Relaxed structures from a DFT study of a 5-layer stack of WSe2 in AbA CaC AbA BaB AcA stacking; sites lettered from the bottom, anions in capitals

They can include metastable forms, forms that only their symmetry keeps from distorting, and reference structures, such as a clean host or a free molecule. Many lattices were held, and may come from another functional.

A free-standing sheet (10 Se and 5 W atoms), relaxed in r2SCAN+rVV10:
15
Lattice="2.8606 -1.6516 0 2.8606 1.6516 0 0 0 44" pbc="T T F"
Se 0 0 7.117
W 1.907 0 8.784
Se 0 0 10.451
Se 3.814 0 13.731
W 0 0 15.399
Se 3.814 0 17.066
Se 0 0 20.338
W 1.907 0 22.005
Se 0 0 23.673
Se 1.907 0 26.931
W 0 0 28.599
Se 1.907 0 30.267
Se 0 0 33.546
W 3.814 0 35.214
Se 0 0 36.881

A free-standing sheet (10 Se and 5 W atoms), relaxed in rev-vdW-DF2:
15
Lattice="2.857 -1.6495 0 2.857 1.6495 0 0 0 44" pbc="T T F"
Se 0 0 7.191
W 1.905 0 8.878
Se 0 0 10.565
Se 3.809 0 13.752
W 0 0 15.44
Se 3.809 0 17.129
Se 0 0 20.315
W 1.905 0 22.003
Se 0 0 23.692
Se 1.905 0 26.87
W 0 0 28.558
Se 1.905 0 30.247
Se 0 0 33.433
W 3.809 0 35.121
Se 0 0 36.807

A free-standing sheet (10 Se and 5 W atoms), relaxed in optB86b-vdW:
15
Lattice="2.855 -1.6483 0 2.855 1.6483 0 0 0 44" pbc="T T F"
Se 0 0 7.165
W 1.903 0 8.852
Se 0 0 10.54
Se 3.807 0 13.739
W 0 0 15.428
Se 3.807 0 17.117
Se 0 0 20.316
W 1.903 0 22.003
Se 0 0 23.693
Se 1.903 0 26.881
W 0 0 28.57
Se 1.903 0 30.259
Se 0 0 33.458
W 3.807 0 35.146
Se 0 0 36.833

A free-standing sheet (10 Se and 5 W atoms), relaxed in LDA:
15
Lattice="2.8167 -1.6262 0 2.8167 1.6262 0 0 0 44" pbc="T T F"
Se 0 0 7.473
W 1.878 0 9.144
Se 0 0 10.816
Se 3.756 0 13.899
W 0 0 15.572
Se 3.756 0 17.245
Se 0 0 20.334
W 1.878 0 22.006
Se 0 0 23.68
Se 1.878 0 26.752
W 0 0 28.425
Se 1.878 0 30.098
Se 0 0 33.18
W 3.756 0 34.852
Se 0 0 36.523
